Relaxed structures from a DFT study of interstitial Na at the I2 stacking fault on (0001) in GaN (P63mc)

They can include metastable forms and reference structures, such as a clean host or a free molecule. Learned potentials proposed many of the starting structures, and made any amorphous part.

A guest at one site (Ga120N120Na, charge +1), relaxed in r2SCAN:
241
Lattice="9.551 -5.5143 0 0 11.0286 0 -1.5918 -0.9191 25.9299" pbc="T T T"
Ga 9.549 -5.512 0.008
Ga 4.773 -2.755 0.007
Ga 7.957 -2.755 0.008
Ga 3.181 0.002 0.007
Ga 6.365 0.002 0.007
Ga 9.549 0.002 0.008
Ga 1.589 2.759 0.007
Ga 4.773 2.759 0.007
Ga 7.957 2.759 0.007
Ga 3.181 5.516 0.008
Ga 6.365 5.516 0.008
Ga 1.589 8.274 0.008
N 4.773 -2.755 1.955
N 7.957 -2.755 1.955
N -0.002 0.002 1.955
N 3.181 0.002 1.954
N 6.365 0.002 1.954
N 1.59 2.759 1.955
N 4.773 2.759 1.954
N 7.957 2.759 1.954
N -0.002 5.516 1.955
N 3.181 5.516 1.955
N 6.365 5.516 1.955
N 1.59 8.273 1.955
Ga 6.365 -3.674 2.594
Ga 1.59 -0.917 2.594
Ga 4.773 -0.917 2.593
Ga 7.957 -0.917 2.594
Ga -0.002 1.84 2.594
Ga 3.182 1.84 2.593
Ga 6.365 1.84 2.594
Ga 1.59 4.597 2.594
Ga 4.773 4.597 2.594
Ga 7.957 4.597 2.594
Ga -0.002 7.354 2.594
Ga 3.182 7.354 2.594
N 6.366 -3.674 4.544
N 1.59 -0.917 4.544
N 4.773 -0.917 4.543
N 7.957 -0.917 4.544
N -0.002 1.84 4.545
N 3.182 1.84 4.543
N 6.365 1.84 4.544
N 1.59 4.598 4.544
N 4.773 4.597 4.544
N 7.957 4.597 4.544
N -0.003 7.354 4.544
N 3.182 7.354 4.545
Ga 4.774 -2.755 5.179
Ga 7.957 -2.755 5.18
Ga -0.002 0.001 5.179
Ga 3.182 0.002 5.179
Ga 6.365 0.001 5.179
Ga 1.59 2.759 5.179
Ga 4.773 2.759 5.179
Ga 7.957 2.759 5.18
Ga -0.002 5.516 5.18
Ga 3.181 5.516 5.18
Ga 6.365 5.516 5.18
Ga 1.589 8.274 5.179
N 4.774 -2.755 7.132
N 7.957 -2.755 7.134
N -0.002 0.001 7.132
N 3.181 0.002 7.132
N 6.365 0.001 7.132
N 1.59 2.76 7.132
N 4.772 2.76 7.132
N 7.957 2.759 7.134
N -0.002 5.516 7.133
N 3.181 5.517 7.134
N 6.365 5.516 7.133
N 1.588 8.274 7.132
Ga 6.365 -3.675 7.765
Ga 1.59 -0.917 7.764
Ga 4.773 -0.917 7.764
Ga 7.957 -0.917 7.765
Ga 0 1.839 7.761
Ga 3.181 1.84 7.764
Ga 6.363 1.839 7.761
Ga 1.589 4.597 7.765
Ga 4.774 4.597 7.765
Ga 7.957 4.598 7.765
Ga -0.002 7.354 7.765
Ga 3.181 7.357 7.761
N 6.365 -3.674 9.723
N 1.59 -0.916 9.721
N 4.772 -0.916 9.721
N 7.957 -0.917 9.723
N 0.003 1.837 9.716
N 3.181 1.839 9.721
N 6.36 1.837 9.716
N 1.589 4.598 9.723
N 4.773 4.598 9.723
N 7.956 4.597 9.723
N -0.003 7.354 9.723
N 3.181 7.361 9.716
Ga 4.772 -2.754 10.346
Ga 7.964 -2.759 10.34
Ga -0.001 0.002 10.346
Ga 3.181 0.002 10.349
Ga 6.363 0.002 10.346
Ga 1.59 2.758 10.346
Ga 4.772 2.758 10.346
Ga 7.949 2.755 10.34
Ga 3.181 5.525 10.34
Ga 1.59 8.275 10.346
Ga -0.003 5.516 10.353
Ga 6.365 5.516 10.353
N 7.978 -2.767 12.298
N 4.775 -2.749 12.312
N 0.001 -0.003 12.312
N 3.181 0.002 12.312
N 6.361 -0.003 12.312
N 7.934 2.747 12.298
N 1.595 2.759 12.312
N 4.766 2.759 12.312
N -0.003 5.517 12.317
N 3.181 5.542 12.298
N 6.364 5.517 12.317
N 1.586 8.28 12.312
Ga 7.962 -4.6 12.945
Ga 6.392 -1.851 12.9
Ga 3.181 -1.833 12.944
Ga 1.592 0.92 12.944
Ga 4.77 0.92 12.944
Ga 7.951 0.914 12.945
Ga 0.006 3.677 12.945
Ga 3.181 3.71 12.899
Ga 6.355 3.677 12.945
Ga 1.585 6.444 12.945
Ga 4.776 6.444 12.945
Ga -0.03 9.177 12.899
N 7.975 -4.612 14.907
N 6.461 -1.892 14.86
N 3.18 -1.814 14.923
N 1.607 0.911 14.923
N 4.754 0.911 14.923
N 7.937 0.902 14.907
N 0.023 3.672 14.907
N 6.338 3.672 14.907
N 3.18 3.791 14.86
N 1.582 6.462 14.907
N 4.779 6.462 14.907
N -0.1 9.137 14.86
Ga 1.424 -1.012 15.458
Ga 4.937 -1.012 15.458
Ga 3.18 2.031 15.458
Ga 6.392 -3.706 15.557
Ga 7.998 -0.925 15.557
Ga 0.005 1.836 15.557
Ga 6.356 1.836 15.557
Ga 1.575 4.638 15.557
Ga 4.786 4.638 15.557
Ga 7.914 4.589 15.557
Ga -0.031 7.323 15.557
Ga 3.18 7.364 15.557
Na 3.18 0.002 16.486
N 6.366 -3.677 17.505
N 1.557 -0.934 17.501
N 4.803 -0.935 17.501
N 7.96 -0.916 17.505
N -0.022 1.851 17.509
N 3.18 1.877 17.501
N 6.383 1.851 17.509
N 1.587 4.601 17.505
N 4.774 4.601 17.505
N 7.952 4.598 17.505
N 3.18 7.334 17.509
N -0.005 7.352 17.505
Ga 7.948 -4.596 18.161
Ga 3.18 -1.905 18.208
Ga 6.382 -1.846 18.168
Ga 7.964 0.918 18.161
Ga 1.529 0.956 18.208
Ga 4.832 0.956 18.208
Ga -0.004 3.687 18.161
Ga 3.18 3.699 18.168
Ga 6.365 3.687 18.161
Ga 1.582 6.431 18.161
Ga 4.779 6.431 18.161
Ga -0.021 9.183 18.168
N 7.956 -4.594 20.106
N 3.181 -1.841 20.125
N 6.368 -1.838 20.109
N 1.585 0.924 20.125
N 4.777 0.924 20.125
N 7.956 0.921 20.106
N -0.002 3.679 20.106
N 3.181 3.683 20.11
N 6.364 3.679 20.106
N 1.588 6.436 20.106
N 4.773 6.436 20.106
N -0.007 9.191 20.11
Ga 6.364 -3.676 20.759
Ga 1.582 -0.921 20.764
Ga 4.78 -0.921 20.764
Ga 7.958 -0.916 20.759
Ga -0.014 1.847 20.768
Ga 3.181 1.849 20.764
Ga 6.376 1.847 20.768
Ga 1.587 4.599 20.759
Ga 4.774 4.599 20.759
Ga 7.954 4.599 20.759
Ga 3.181 7.342 20.768
Ga -0.003 7.353 20.759
N 6.364 -3.674 22.702
N 1.589 -0.917 22.703
N 4.773 -0.917 22.703
N 7.957 -0.916 22.702
N -0.005 1.841 22.706
N 3.181 1.841 22.703
N 6.367 1.841 22.706
N 1.589 4.598 22.702
N 4.773 4.598 22.702
N 7.956 4.598 22.702
N -0.003 7.354 22.702
N 3.181 7.352 22.706
Ga 3.181 -1.837 23.35
Ga 6.366 -1.837 23.35
Ga 1.588 0.922 23.35
Ga 4.773 0.922 23.35
Ga 3.181 3.68 23.35
Ga -0.004 9.192 23.35
Ga 7.955 -4.594 23.351
Ga 7.958 0.921 23.351
Ga -0.003 3.68 23.351
Ga 6.365 3.68 23.351
Ga 1.588 6.435 23.351
Ga 4.774 6.435 23.351
N 7.956 -4.593 25.295
N 3.181 -1.836 25.294
N 6.365 -1.836 25.294
N 1.589 0.921 25.294
N 4.773 0.921 25.294
N 7.957 0.921 25.295
N -0.002 3.679 25.295
N 3.181 3.679 25.294
N 6.365 3.679 25.295
N 1.589 6.435 25.295
N 4.773 6.435 25.295
N -0.003 9.192 25.294

A guest at one site (Ga120N120Na, charge +1), relaxed in r2SCAN:
241
Lattice="9.551 -5.5143 0 0 11.0286 0 -1.5918 -0.9191 25.9299" pbc="T T T"
Ga 3.185 0.001 -0.002
Ga 1.593 2.757 -0.002
Ga 4.776 2.757 -0.002
N 4.777 -2.757 1.948
N 7.96 -2.757 1.948
N 0.001 0 1.949
N 6.368 0 1.949
N 7.96 2.757 1.948
N 0.001 5.515 1.948
N 3.185 5.514 1.949
N 6.368 5.515 1.948
N 1.593 8.272 1.948
N 3.185 0 1.951
N 1.593 2.757 1.951
N 4.776 2.757 1.951
Ga 6.368 -3.676 2.579
Ga 1.592 -0.92 2.58
Ga 4.777 -0.92 2.58
Ga 7.961 -0.919 2.578
Ga 0 1.838 2.58
Ga 3.185 1.838 2.583
Ga 6.369 1.838 2.58
Ga 1.593 4.597 2.58
Ga 4.777 4.596 2.58
Ga 7.96 4.595 2.578
Ga 0.001 7.353 2.579
Ga 3.185 7.353 2.578
N 6.368 -3.676 4.533
N 1.591 -0.921 4.535
N 4.778 -0.921 4.535
N 7.961 -0.919 4.532
N -0.002 1.838 4.535
N 3.185 1.838 4.541
N 6.371 1.838 4.535
N 1.592 4.598 4.535
N 4.778 4.598 4.535
N 7.96 4.595 4.532
N 0.001 7.353 4.533
N 3.185 7.353 4.532
Ga 4.777 -2.761 5.163
Ga 7.957 -2.755 5.163
Ga -0.001 -0.001 5.16
Ga 3.185 -0.005 5.16
Ga 6.371 -0.001 5.16
Ga 1.588 2.76 5.16
Ga 4.781 2.76 5.16
Ga 7.964 2.759 5.163
Ga -0.002 5.517 5.163
Ga 3.185 5.517 5.16
Ga 6.372 5.517 5.163
Ga 1.593 8.268 5.163
N 4.777 -2.764 7.12
N 7.954 -2.754 7.12
N -0.004 -0.002 7.118
N 3.185 -0.011 7.12
N 6.373 -0.002 7.118
N 1.583 2.763 7.12
N 4.786 2.763 7.12
N 7.967 2.761 7.12
N -0.005 5.518 7.12
N 3.185 5.52 7.118
N 6.374 5.518 7.12
N 1.593 8.265 7.12
Ga 1.582 -0.928 7.734
Ga 4.788 -0.928 7.734
Ga -0.012 1.834 7.734
Ga 3.185 1.838 7.711
Ga 6.382 1.834 7.734
Ga 1.59 4.61 7.734
Ga 4.779 4.61 7.734
Ga 6.369 -3.676 7.756
Ga 7.962 -0.92 7.758
Ga 7.958 4.594 7.758
Ga 0.001 7.353 7.757
Ga 3.185 7.355 7.758
N 3.185 1.838 9.645
N 6.369 -3.676 9.716
N 1.565 -0.946 9.699
N 4.805 -0.946 9.699
N 7.962 -0.919 9.72
N -0.037 1.828 9.699
N 6.407 1.828 9.699
N 1.583 4.634 9.699
N 4.787 4.634 9.699
N 7.959 4.595 9.72
N 0.001 7.353 9.716
N 3.185 7.354 9.72
Ga 3.185 -0.123 10.26
Ga 1.486 2.819 10.26
Ga 4.884 2.819 10.26
Ga 4.783 -2.778 10.363
Ga 7.939 -2.751 10.363
Ga -0.005 -0.003 10.357
Ga 6.375 -0.003 10.357
Ga 7.981 2.763 10.363
Ga -0.014 5.53 10.363
Ga 3.185 5.522 10.357
Ga 6.384 5.53 10.363
Ga 1.587 8.251 10.363
Na 3.185 1.838 11.663
N 4.782 -2.761 12.318
N 7.954 -2.76 12.318
N 3.185 -0.064 12.346
N -0.034 -0.02 12.316
N 6.403 -0.02 12.316
N 1.538 2.789 12.346
N 4.832 2.789 12.346
N 7.966 2.754 12.318
N 0.001 5.521 12.318
N 6.369 5.521 12.318
N 3.185 5.555 12.316
N 1.587 8.268 12.318
Ga 7.943 -4.589 12.974
Ga 3.185 -1.876 12.985
Ga 6.371 -1.856 12.974
Ga 7.977 0.926 12.974
Ga -0.032 3.696 12.985
Ga 6.402 3.696 12.985
Ga 1.579 6.445 12.974
Ga 4.791 6.445 12.974
Ga -0.002 9.173 12.974
Ga 1.485 0.857 13.062
Ga 4.884 0.857 13.062
Ga 3.185 3.801 13.062
N 7.961 -4.592 14.923
N 3.185 -1.849 14.934
N 6.366 -1.839 14.923
N 7.959 0.922 14.923
N -0.009 3.682 14.934
N 6.378 3.682 14.934
N 1.591 6.432 14.923
N 4.779 6.432 14.923
N 0.004 9.19 14.923
N 1.582 0.913 14.967
N 4.788 0.913 14.967
N 3.185 3.689 14.967
Ga 6.368 -3.676 15.579
Ga 1.595 -0.939 15.596
Ga 4.775 -0.939 15.596
Ga 7.952 -0.914 15.582
Ga -0.016 1.85 15.596
Ga 3.185 1.838 15.588
Ga 6.385 1.85 15.596
Ga 1.574 4.604 15.596
Ga 4.795 4.604 15.596
Ga 7.969 4.601 15.582
Ga 3.185 7.343 15.582
Ga 0.001 7.353 15.579
N 6.368 -3.676 17.522
N 1.594 -0.923 17.532
N 4.776 -0.923 17.532
N 7.957 -0.917 17.525
N -0.002 1.841 17.532
N 3.185 1.838 17.525
N 6.371 1.841 17.532
N 1.589 4.597 17.532
N 4.78 4.597 17.532
N 7.964 4.597 17.525
N 3.185 7.349 17.525
N 0.001 7.353 17.522
Ga 7.958 -4.595 18.175
Ga 3.185 -1.843 18.177
Ga 6.369 -1.84 18.175
Ga 1.592 0.919 18.172
Ga 4.778 0.919 18.172
Ga 7.962 0.919 18.175
Ga -0.003 3.679 18.177
Ga 3.185 3.678 18.172
Ga 6.373 3.679 18.177
Ga 1.592 6.435 18.175
Ga 4.778 6.435 18.175
Ga 0 9.189 18.175
N 7.96 -4.595 20.117
N 3.185 -1.839 20.118
N 6.369 -1.838 20.117
N 1.593 0.919 20.115
N 4.777 0.919 20.115
N 7.961 0.919 20.117
N 0 3.677 20.118
N 3.185 3.677 20.115
N 6.37 3.677 20.118
N 1.593 6.434 20.117
N 4.777 6.434 20.117
N 0.001 9.19 20.117
Ga 6.368 -3.676 20.761
Ga 1.593 -0.919 20.759
Ga 4.777 -0.919 20.759
Ga 7.96 -0.919 20.761
Ga 0.001 1.838 20.759
Ga 3.185 1.838 20.758
Ga 6.369 1.838 20.759
Ga 1.593 4.596 20.759
Ga 4.777 4.596 20.759
Ga 7.961 4.596 20.761
Ga 0.001 7.353 20.761
Ga 3.185 7.352 20.761
N 6.369 -3.676 22.706
N 1.593 -0.919 22.705
N 4.777 -0.919 22.705
N 7.96 -0.919 22.706
N 0.001 1.838 22.705
N 3.185 1.838 22.704
N 6.368 1.838 22.705
N 1.593 4.595 22.705
N 4.776 4.595 22.705
N 7.961 4.596 22.706
N 0.001 7.353 22.706
N 3.185 7.352 22.706
Ga 7.961 -4.595 23.344
Ga 3.185 -1.838 23.344
Ga 6.368 -1.838 23.344
Ga 1.593 0.919 23.344
Ga 4.776 0.919 23.343
Ga 7.96 0.92 23.344
Ga 0.001 3.676 23.344
Ga 3.185 3.676 23.343
Ga 6.368 3.676 23.343
Ga 1.593 6.433 23.344
Ga 4.777 6.433 23.344
Ga 0.002 9.191 23.344
N 7.961 -4.595 25.293
N 3.184 -1.837 25.292
N 6.368 -1.838 25.292
N 1.593 0.919 25.293
N 4.776 0.92 25.292
N 7.96 0.919 25.292
N 0.001 3.676 25.292
N 3.185 3.676 25.292
N 6.369 3.677 25.292
N 1.593 6.433 25.292
N 4.777 6.434 25.292
N 0.002 9.191 25.293
Ga 3.185 -3.676 25.926
Ga 6.368 -3.676 25.926
Ga -1.591 -0.919 25.927
Ga 4.776 -0.919 25.927
Ga 6.368 1.838 25.926
Ga -1.591 4.596 25.926
Ga 1.593 4.595 25.927
Ga 4.776 4.595 25.926
Ga 0.001 7.353 25.926

A guest at one site (Ga120N120Na, charge +1), relaxed in r2SCAN:
241
Lattice="9.551 -5.5143 0 0 11.0286 0 -1.5918 -0.9191 25.9299" pbc="T T T"
Ga 4.776 -2.756 0.003
Ga 7.96 -2.756 0.002
Ga 0 0.001 0.001
Ga 3.184 0.001 0.002
Ga 6.368 0.001 0.003
Ga 1.592 2.758 0.002
Ga 4.776 2.758 0.002
Ga 7.96 2.758 0.003
Ga 0.001 5.515 0.003
Ga 3.184 5.515 0.003
Ga 6.368 5.515 0.003
Ga 1.592 8.272 0.002
N 4.776 -2.756 1.949
N 7.959 -2.756 1.949
N 0 0.001 1.948
N 3.184 0.001 1.949
N 6.367 0.001 1.949
N 1.592 2.758 1.949
N 4.776 2.758 1.949
N 7.959 2.758 1.95
N 0 5.515 1.949
N 3.184 5.515 1.949
N 6.367 5.515 1.95
N 1.592 8.272 1.949
Ga 6.368 -3.675 2.589
Ga 1.592 -0.918 2.588
Ga 4.776 -0.918 2.589
Ga 7.959 -0.918 2.589
Ga 0 1.839 2.588
Ga 3.184 1.839 2.588
Ga 6.367 1.839 2.588
Ga 1.592 4.596 2.589
Ga 4.776 4.596 2.589
Ga 7.96 4.596 2.588
Ga 0 7.353 2.589
Ga 3.184 7.353 2.589
N 6.367 -3.676 4.539
N 1.592 -0.918 4.538
N 4.776 -0.919 4.539
N 7.959 -0.918 4.539
N 0 1.839 4.538
N 3.184 1.839 4.539
N 6.367 1.839 4.539
N 1.592 4.596 4.539
N 4.775 4.596 4.539
N 7.959 4.596 4.538
N 0 7.353 4.539
N 3.184 7.353 4.539
Ga 4.775 -2.756 5.174
Ga 7.96 -2.756 5.173
Ga 0 0.001 5.173
Ga 3.184 0 5.173
Ga 6.367 0.001 5.174
Ga 1.591 2.758 5.173
Ga 4.775 2.758 5.174
Ga 7.959 2.758 5.173
Ga 0 5.515 5.174
Ga 3.184 5.515 5.174
Ga 6.367 5.514 5.173
Ga 1.592 8.272 5.173
N 4.776 -2.757 7.128
N 7.96 -2.756 7.126
N 0 0 7.126
N 3.184 -0.001 7.126
N 6.367 0 7.128
N 1.591 2.758 7.126
N 4.775 2.757 7.128
N 7.958 2.758 7.126
N 0 5.515 7.128
N 3.183 5.515 7.128
N 6.367 5.514 7.126
N 1.593 8.272 7.126
Ga 6.369 -3.677 7.755
Ga 1.591 -0.919 7.758
Ga 4.776 -0.918 7.76
Ga 7.959 -0.919 7.76
Ga 0 1.838 7.758
Ga 3.182 1.837 7.755
Ga 6.367 1.838 7.76
Ga 1.592 4.596 7.76
Ga 4.775 4.596 7.76
Ga 7.959 4.596 7.758
Ga 0 7.355 7.755
Ga 3.183 7.352 7.76
N 6.372 -3.679 9.71
N 1.591 -0.918 9.715
N 4.776 -0.919 9.718
N 7.959 -0.918 9.718
N 0 1.838 9.715
N 3.179 1.835 9.711
N 6.367 1.838 9.718
N 1.592 4.596 9.718
N 4.775 4.595 9.718
N 7.96 4.596 9.715
N 0 7.359 9.71
N 3.184 7.353 9.718
Ga 4.783 -2.761 10.334
Ga 7.96 -2.758 10.341
Ga 0 0 10.343
Ga 3.182 0 10.341
Ga 6.367 0 10.348
Ga 1.591 2.756 10.341
Ga 4.768 2.753 10.334
Ga 7.96 2.759 10.341
Ga 0 5.523 10.334
Ga 3.184 5.515 10.348
Ga 6.369 5.515 10.341
Ga 1.591 8.273 10.341
N 4.798 -2.769 12.292
N 7.966 -2.758 12.306
N 0 0 12.307
N 3.18 -0.005 12.306
N 6.368 0 12.311
N 4.754 2.745 12.292
N 1.586 2.757 12.306
N 7.957 2.763 12.306
N 0 5.54 12.292
N 3.184 5.515 12.311
N 6.371 5.51 12.306
N 1.595 8.278 12.306
Ga 7.962 -4.596 12.939
Ga 3.211 -1.853 12.894
Ga 6.377 -1.839 12.94
Ga 1.589 0.918 12.939
Ga 4.77 0.912 12.94
Ga 7.956 0.928 12.94
Ga 0 3.708 12.894
Ga 3.175 3.675 12.94
Ga 6.341 3.661 12.894
Ga 1.596 6.442 12.94
Ga 4.781 6.426 12.94
Ga 0 9.194 12.939
N 7.978 -4.605 14.917
N 3.281 -1.894 14.855
N 6.394 -1.844 14.902
N 1.574 0.909 14.917
N 4.757 0.901 14.902
N 7.953 0.945 14.902
N 6.271 3.621 14.855
N 3.158 3.67 14.902
N 0.001 3.789 14.855
N 4.795 6.415 14.902
N 1.599 6.46 14.902
N 0.001 9.212 14.917
Ga 1.757 -1.014 15.452
Ga 0 2.029 15.452
Ga 7.795 4.501 15.452
Ga 6.376 -3.68 15.551
Ga 4.818 -0.927 15.551
Ga 7.946 -0.878 15.551
Ga 3.176 1.834 15.551
Ga 6.34 1.807 15.551
Ga 1.606 4.636 15.551
Ga 4.734 4.587 15.551
Ga 3.212 7.321 15.551
Ga 0.001 7.362 15.551
Na 0.001 0.001 16.48
N 6.35 -3.665 17.504
N 1.624 -0.936 17.495
N 4.78 -0.918 17.499
N 7.958 -0.915 17.499
N 3.203 1.85 17.504
N 6.366 1.836 17.499
N 0.001 1.875 17.495
N 1.595 4.599 17.499
N 4.773 4.596 17.499
N 7.929 4.578 17.495
N 0.001 7.332 17.504
N 3.186 7.35 17.499
Ga 7.9 -4.56 18.202
Ga 3.202 -1.847 18.162
Ga 6.367 -1.829 18.155
Ga 4.784 0.916 18.155
Ga 7.953 0.915 18.155
Ga 1.652 0.954 18.202
Ga 0.001 3.697 18.162
Ga 3.185 3.685 18.155
Ga 6.351 3.667 18.162
Ga 1.599 6.429 18.155
Ga 4.768 6.431 18.155
Ga 0.001 9.122 18.202
N 7.956 -4.592 20.119
N 3.188 -1.839 20.104
N 6.369 -1.836 20.1
N 1.597 0.923 20.119
N 4.777 0.919 20.1
N 7.959 0.92 20.1
N 0.001 3.681 20.104
N 3.184 3.678 20.1
N 6.365 3.675 20.104
N 1.594 6.435 20.1
N 4.776 6.433 20.1
N 0.001 9.187 20.119
Ga 6.357 -3.669 20.762
Ga 1.6 -0.922 20.758
Ga 4.778 -0.917 20.754
Ga 7.958 -0.917 20.754
Ga 0.001 1.847 20.758
Ga 3.196 1.846 20.762
Ga 6.368 1.837 20.754
Ga 1.594 4.597 20.754
Ga 4.774 4.597 20.754
Ga 7.953 4.592 20.758
Ga 0.001 7.34 20.762
Ga 3.185 7.351 20.754
N 6.366 -3.674 22.701
N 1.593 -0.918 22.697
N 4.777 -0.917 22.696
N 7.959 -0.918 22.696
N 0.001 1.84 22.697
N 3.186 1.84 22.701
N 6.368 1.839 22.696
N 1.593 4.596 22.696
N 4.776 4.597 22.696
N 7.959 4.596 22.697
N 0.001 7.351 22.701
N 3.184 7.353 22.696
Ga 7.959 -4.594 23.344
Ga 3.186 -1.838 23.344
Ga 6.368 -1.835 23.346
Ga 1.593 0.921 23.344
Ga 4.778 0.92 23.346
Ga 7.959 0.919 23.346
Ga 0.001 3.679 23.344
Ga 3.185 3.679 23.346
Ga 6.367 3.677 23.344
Ga 1.594 6.434 23.346
Ga 4.775 6.434 23.346
Ga 0.001 9.191 23.344
N 7.96 -4.594 25.288
N 3.184 -1.837 25.288
N 6.368 -1.837 25.289
N 1.592 0.92 25.288
N 4.776 0.92 25.289
N 7.959 0.92 25.289
N 0.001 3.678 25.288
N 3.184 3.678 25.289
N 6.368 3.677 25.288
N 1.593 6.434 25.289
N 4.776 6.434 25.289
N 0.001 9.192 25.288
